Relaxed structures from a DFT study of the reaction C3H9OSi* + H* → C3H10OSi at a full inhibitor layer of (diethylamino)trimethylsilane (bound by SiMe3(NEt2) + H* → SiC3H9* + C4H11N; 2.7 per nm²) on amorphous Al2O3 with 7.2 OH per nm²

They can include metastable forms and reference structures, such as a clean host or a free molecule. Learned potentials proposed many of the starting structures, and made any amorphous part.

A slab (Al36C9H38O61Si3), relaxed in r2SCAN+rVV10 with the first 52 atoms held:
147
Lattice="10.3634 0 0 -0.0736 10.699 0 0 0 30" pbc="T T F"
H 0.559 4.656 6
H 9.607 0.713 6.199
H 5.632 10.403 6.731
O 0.467 5.129 6.829
O 9.748 10.666 6.761
H 9.216 6.821 7.071
O 5.081 10.394 7.52
H 5.85 3.325 7.611
H 1.074 0.032 7.696
O 8.667 6.339 7.703
O 9.895 2.857 7.856
O 7.309 9.059 7.923
O 7.394 1.112 8.008
O 5.21 2.731 8.013
O 2.407 3.369 8.13
Al 9.449 4.684 8.081
Al 1.776 5.05 8.104
O 2.843 6.349 8.106
Al 8.641 10.293 8.097
O 1.708 0.529 8.281
Al 1.059 2.227 8.485
Al 5.694 1.061 8.626
O 7.882 4.029 8.639
O 9.609 8.793 8.656
Al 8.473 2.212 8.85
Al 5.698 9.097 8.78
Al 8.071 7.672 8.858
O 3.776 9.044 9.201
Al 3.864 3.176 9.336
O 0.419 4.942 9.326
O 9.387 0.712 9.424
Al 3.141 7.388 9.432
O 4.031 1.361 9.509
O 6.329 7.542 9.528
Al 2.936 10.63 9.5
O 5.972 10.427 9.972
Al 6.879 4.149 10.114
O 0.801 2.328 10.245
O 5.134 4.168 10.174
Al 10.305 8.272 10.16
O 1.593 7.613 10.329
O 9.011 7.104 10.36
O 7.605 2.534 10.503
O 2.728 4.054 10.619
Al 0.226 0.58 10.739
O 4.096 6.629 10.674
Al 0.954 4.024 10.781
O 1.936 10.629 10.955
O 7.274 5.504 11.122
Al 5.875 6.843 11.183
O 9.971 9.604 11.252
Al 4.009 4.947 11.604
Al 5.88 10.115 11.638
Al 8.894 5.924 11.71
O 10.068 4.545 11.964
Al 8.005 1.813 12.091
Al 1.988 7.278 12.079
O 9.728 1.319 12.205
O 6.369 8.451 12.201
O 4.38 10.543 12.485
O 6.872 0.548 12.582
O 2.468 5.65 12.555
O 5.236 5.974 12.618
O 0.279 7.434 12.677
Al 2.544 10.396 12.694
O 4.495 3.6 12.787
Al 10.093 9.139 12.903
O 2.739 8.531 13.068
O 7.604 3.117 13.172
O 2.291 1.444 13.28
O 8.624 5.919 13.521
O 0.878 10.241 13.538
Al 0.362 1.226 13.725
Al 3.503 2.549 13.766
Al 6.009 3.349 13.791
Al 9.696 4.332 13.845
Al 7.071 8.518 13.883
Al 5.358 0.236 14.023
O 8.819 8.609 13.962
Al 2.253 5.396 14.286
Al 5.142 6.157 14.321
O 0.233 2.882 14.408
O 5.057 1.915 14.472
Al 9.956 7.043 14.459
O 0.554 5.514 14.556
H 1.6 3.334 14.793
O 2.576 3.711 14.767
O 6.497 7.152 14.812
O 6.61 9.998 14.801
O 9.374 0.865 14.931
O 6.03 4.724 14.921
O 3.495 6.549 14.858
Al 2.859 8.342 14.94
O 3.857 10.013 14.869
Al 7.649 5.625 15.112
O 1.006 8.039 15.196
O 8.625 4.132 15.355
Al 8.012 10.674 15.708
Al 9.21 2.504 15.822
H 3.81 10.18 15.825
O 8.864 6.746 15.946
H 2.198 1.139 16.008
H 0.864 8.213 16.135
H 8.576 7.589 16.357
O 7.613 1.555 16.474
H 1.019 0.01 16.664
O 3.112 8.515 16.682
O 8.44 9.396 16.814
C 1.795 0.731 16.941
H 4.505 1.728 16.954
O 10.047 2.55 17.33
H 2.45 3.983 17.264
H 5.138 0.13 17.416
H 2.596 0.178 17.428
H 6.236 4.217 17.41
H 4.155 5.625 17.401
C 5.08 1.186 17.705
H 1.012 6.372 17.675
H 8.831 9.619 17.659
Si 6.796 1.871 17.904
Si 1.065 2.071 18.024
H 5.341 6.814 17.956
Si 3.076 7.757 18.116
C 2.23 3.515 18.224
C 6.807 3.704 18.186
H 7.83 4.09 18.191
C 4.351 6.39 18.154
C 1.339 7.108 18.416
H 0.621 7.937 18.401
H 4.529 1.22 18.648
H 3.18 3.225 18.678
H 1.775 4.274 18.865
H 6.347 3.95 19.147
H 4.393 5.89 19.124
H 7.443 10.581 19.202
C 7.592 0.966 19.322
H 8.64 1.239 19.43
H 1.246 6.639 19.4
H 4.495 9.353 19.393
C 3.483 8.954 19.495
H 2.79 9.798 19.52
H 0.309 0.375 19.725
C 0.812 1.345 19.734
H 1.788 1.196 20.206
H 7.082 1.219 20.256
H 0.24 2.014 20.381
H 3.424 8.452 20.465

A slab (Al36C6H28O60Si2), relaxed in r2SCAN+rVV10 with the first 52 atoms held:
132
Lattice="10.3634 0 0 -0.0736 10.699 0 0 0 30" pbc="T T F"
H 0.559 4.656 6
H 9.607 0.713 6.199
H 5.632 10.403 6.731
O 0.467 5.129 6.829
O 9.748 10.666 6.761
H 9.216 6.821 7.071
O 5.081 10.394 7.52
H 5.85 3.325 7.611
H 1.074 0.032 7.696
O 8.667 6.339 7.703
O 9.895 2.857 7.856
O 7.309 9.059 7.923
O 7.394 1.112 8.008
O 5.21 2.731 8.013
O 2.407 3.369 8.13
Al 9.449 4.684 8.081
Al 1.776 5.05 8.104
O 2.843 6.349 8.106
Al 8.641 10.293 8.097
O 1.708 0.529 8.281
Al 1.059 2.227 8.485
Al 5.694 1.061 8.626
O 7.882 4.029 8.639
O 9.609 8.793 8.656
Al 8.473 2.212 8.85
Al 5.698 9.097 8.78
Al 8.071 7.672 8.858
O 3.776 9.044 9.201
Al 3.864 3.176 9.336
O 0.419 4.942 9.326
O 9.387 0.712 9.424
Al 3.141 7.388 9.432
O 4.031 1.361 9.509
O 6.329 7.542 9.528
Al 2.936 10.63 9.5
O 5.972 10.427 9.972
Al 6.879 4.149 10.114
O 0.801 2.328 10.245
O 5.134 4.168 10.174
Al 10.305 8.272 10.16
O 1.593 7.613 10.329
O 9.011 7.104 10.36
O 7.605 2.534 10.503
O 2.728 4.054 10.619
Al 0.226 0.58 10.739
O 4.096 6.629 10.674
Al 0.954 4.024 10.781
O 1.936 10.629 10.955
O 7.274 5.504 11.122
Al 5.875 6.843 11.183
O 9.971 9.604 11.252
Al 4.009 4.947 11.604
Al 8.886 5.925 11.71
Al 5.945 10.14 11.684
O 10.097 4.573 11.982
Al 1.961 7.248 12.042
Al 8.075 1.763 12.062
O 9.835 1.376 12.204
O 6.332 8.409 12.197
O 7.311 0.27 12.402
O 2.482 5.655 12.585
O 5.22 5.959 12.616
O 4.453 10.576 12.626
O 0.292 7.47 12.717
Al 2.565 10.411 12.659
O 4.5 3.571 12.812
O 2.764 8.54 12.905
Al 10.066 9.175 12.898
O 7.544 2.974 13.197
O 2.302 1.425 13.309
O 8.663 5.94 13.52
O 0.899 10.22 13.559
Al 0.406 1.241 13.727
Al 3.501 2.54 13.795
Al 5.989 3.264 13.843
Al 7.066 8.572 13.846
Al 9.783 4.395 13.867
O 8.832 8.644 14.009
Al 2.296 5.404 14.318
Al 5.171 6.171 14.309
Al 5.026 0.049 14.384
O 0.292 2.918 14.412
Al 9.982 7.1 14.503
O 4.986 1.841 14.551
O 0.607 5.591 14.603
Al 2.845 8.352 14.685
H 1.586 3.347 14.79
O 2.591 3.724 14.784
O 6.526 7.168 14.778
O 6.548 10.036 14.779
O 9.404 0.895 14.918
O 6.043 4.721 14.909
O 3.507 6.631 14.886
Al 7.666 5.639 15.078
O 3.721 9.755 15.114
O 8.66 4.154 15.314
O 1.116 8.106 15.298
Al 8.058 0.025 15.634
H 0.807 8.916 15.731
Al 9.222 2.524 15.798
O 8.869 6.761 15.952
H 2.095 0.792 16.195
O 7.594 1.606 16.413
H 8.563 7.602 16.351
O 8.45 9.457 16.745
H 4.418 1.872 17.053
H 0.792 10.607 17.105
C 1.714 0.598 17.202
H 2.682 3.798 17.162
O 10.066 2.565 17.301
H 5.014 0.237 17.36
H 6.229 4.269 17.416
H 8.678 9.686 17.647
H 2.509 0.082 17.741
C 5.042 1.273 17.714
Si 6.783 1.909 17.852
Si 1.055 2.125 18.077
C 2.259 3.558 18.138
H 7.848 4.123 18.142
C 6.824 3.742 18.166
H 1.725 4.443 18.496
H 4.578 1.275 18.705
H 3.086 3.366 18.825
H 6.4 3.97 19.147
C 7.605 0.958 19.227
H 8.684 1.101 19.213
H 7.305 10.59 19.156
C 0.733 1.65 19.862
H 0.256 0.674 19.974
H 7.241 1.297 20.201
H 1.684 1.604 20.401
H 0.106 2.388 20.37
